Relaxed structures: Al(001) on YF3(111) (β-YF3 structure)

The metal film is strained to fit the substrate, and the learned potential PET-MAD placed it. DFT then relaxed the substrate's upper half and the film's two nearest planes, with the rest of the film rigid.

The substrate's slab alone (72 F and 24 Y atoms), relaxed in r2SCAN+rVV10:
96
Lattice="2.4516 7.7232 0 -12.9627 7.7232 0 0 0 28.542" pbc="T T F"
F -8.694 6.795 5.5
F -0.987 6.795 5.5
F -11.909 9.052 5.818
F -4.202 9.052 5.818
F -0.97 3.662 6.091
F -3.184 5.338 6.112
F -6.226 11.386 6.091
F -8.44 13.062 6.112
Y -10.653 7.451 6.529
Y -2.945 7.451 6.529
F -8.822 8.984 6.56
F -1.115 8.984 6.56
F -5.092 3.462 6.693
F -10.348 11.185 6.693
Y -7.254 7.324 7.004
Y 0.453 7.324 7.004
Y -2.931 3.373 7.166
Y -8.186 11.096 7.166
F -1.231 1.601 7.388
F -5.026 6.955 7.369
F -6.487 9.325 7.388
F -10.282 14.678 7.369
Y 0.62 2.959 7.475
Y -4.636 10.682 7.475
F -6.847 5.274 7.773
F 0.86 5.274 7.773
F -9.194 6.739 8.098
F -1.487 6.739 8.098
F -10.951 8.944 8.188
F -3.244 8.944 8.188
F -1.248 3.982 8.595
F -6.503 11.705 8.595
F -3.597 4.926 8.676
F -8.853 12.649 8.676
F -3.288 2.166 9.217
F -6.89 7.483 9.17
F 0.817 7.483 9.17
F -8.543 9.89 9.217
F -5.745 3.548 9.325
F -11 11.271 9.325
Y -5.464 5.787 9.659
Y -10.72 13.51 9.659
F 0.08 1.859 9.787
F -5.176 9.582 9.787
F -11.321 7.111 9.885
F -3.614 7.111 9.885
Y -1.919 5.577 10.059
Y -7.174 13.301 10.059
Y -10.697 9.302 10.375
Y -2.99 9.302 10.375
F -7.43 5.317 10.629
F 0.277 5.317 10.629
F -8.992 7.761 10.596
F -1.285 7.761 10.596
Y -1.881 1.395 10.816
Y -7.136 9.118 10.816
F -1.585 3.598 11.156
F -6.84 11.321 11.156
F -4.062 4.945 11.255
F -5.725 7.387 11.299
F 1.982 7.387 11.299
F -9.317 12.669 11.255
F -9.019 9.959 11.784
F -1.312 9.959 11.784
F -11.381 10.891 11.873
F -3.674 10.891 11.873
F -9.351 5.908 12.283
F -1.644 5.908 12.283
F -11.125 8.141 12.361
F -3.418 8.141 12.361
F -0.513 1.879 12.712
F -5.769 9.602 12.712
Y -0.274 4.183 13.036
Y -5.529 11.906 13.036
F -6.135 5.537 13.073
F 1.572 5.537 13.073
F -7.584 7.918 13.117
F 0.124 7.918 13.117
Y -4.436 3.765 13.304
Y -9.691 11.488 13.304
Y -5.356 7.541 13.453
Y 2.351 7.541 13.453
F -2.274 3.677 13.788
F -7.53 11.401 13.788
F -3.791 5.882 13.887
Y -9.668 7.421 13.922
Y -1.961 7.421 13.922
F -9.046 13.605 13.887
F -9.432 9.53 14.356
F -1.725 9.53 14.356
F -11.64 11.208 14.4
F -3.933 11.208 14.4
F -8.424 5.815 14.663
F -0.717 5.815 14.663
F -11.624 8.066 14.96
F -3.917 8.066 14.96

The strained film alone (60 Al atoms), relaxed in r2SCAN+rVV10:
60
Lattice="2.4516 7.7232 0 -12.9627 7.7232 0 0 0 28.542" pbc="T T F"
Al -1.905 1.306 17.13
Al -1.088 3.88 17.13
Al -3.844 4.91 17.13
Al -6.6 5.94 17.13
Al -0.271 6.455 17.13
Al -9.356 6.969 17.13
Al -3.027 7.484 17.13
Al -12.112 7.999 17.13
Al -5.783 8.514 17.13
Al -8.539 9.544 17.13
Al -2.21 10.059 17.13
Al -11.295 10.574 17.13
Al -4.966 11.089 17.13
Al -7.721 12.118 17.13
Al -10.477 13.148 17.13
Al -0.118 2.079 19.143
Al -2.874 3.109 19.143
Al -5.63 4.139 19.143
Al 0.699 4.654 19.143
Al -8.386 5.169 19.143
Al -2.057 5.684 19.143
Al -4.813 6.713 19.143
Al 1.516 7.228 19.143
Al -7.569 7.743 19.143
Al -1.24 8.258 19.143
Al -10.325 8.773 19.143
Al -3.996 9.288 19.143
Al -6.752 10.317 19.143
Al -9.508 11.347 19.143
Al -8.69 13.922 19.143
Al -1.904 1.308 21.212
Al -1.087 3.882 21.212
Al -3.843 4.912 21.212
Al -6.599 5.942 21.212
Al -0.27 6.457 21.212
Al -9.355 6.972 21.212
Al -3.026 7.486 21.212
Al -12.111 8.001 21.212
Al -5.782 8.516 21.212
Al -8.538 9.546 21.212
Al -2.208 10.061 21.212
Al -11.294 10.576 21.212
Al -4.964 11.091 21.212
Al -7.72 12.12 21.212
Al -10.476 13.15 21.212
Al -0.117 2.08 23.206
Al -2.873 3.11 23.206
Al -5.629 4.14 23.206
Al 0.7 4.655 23.206
Al -8.385 5.169 23.206
Al -2.056 5.684 23.206
Al -4.812 6.714 23.206
Al 1.517 7.229 23.206
Al -7.568 7.744 23.206
Al -1.239 8.259 23.206
Al -10.324 8.774 23.206
Al -3.995 9.288 23.206
Al -6.751 10.318 23.206
Al -9.507 11.348 23.206
Al -8.69 13.922 23.206
